Relaxed crystal structures

Ti2PbC (P63/mmc), no spin, relaxed in r2SCAN:
{"group": "P6_3/mmc", "cell": {"a": 3.216, "c": 13.921}, "sites": [["Ti", "4f", "1/3", "2/3", 0.5774], ["Pb", "2c", "1/3", "2/3", 0.25], ["C", "2a", 0, 0, 0]]}
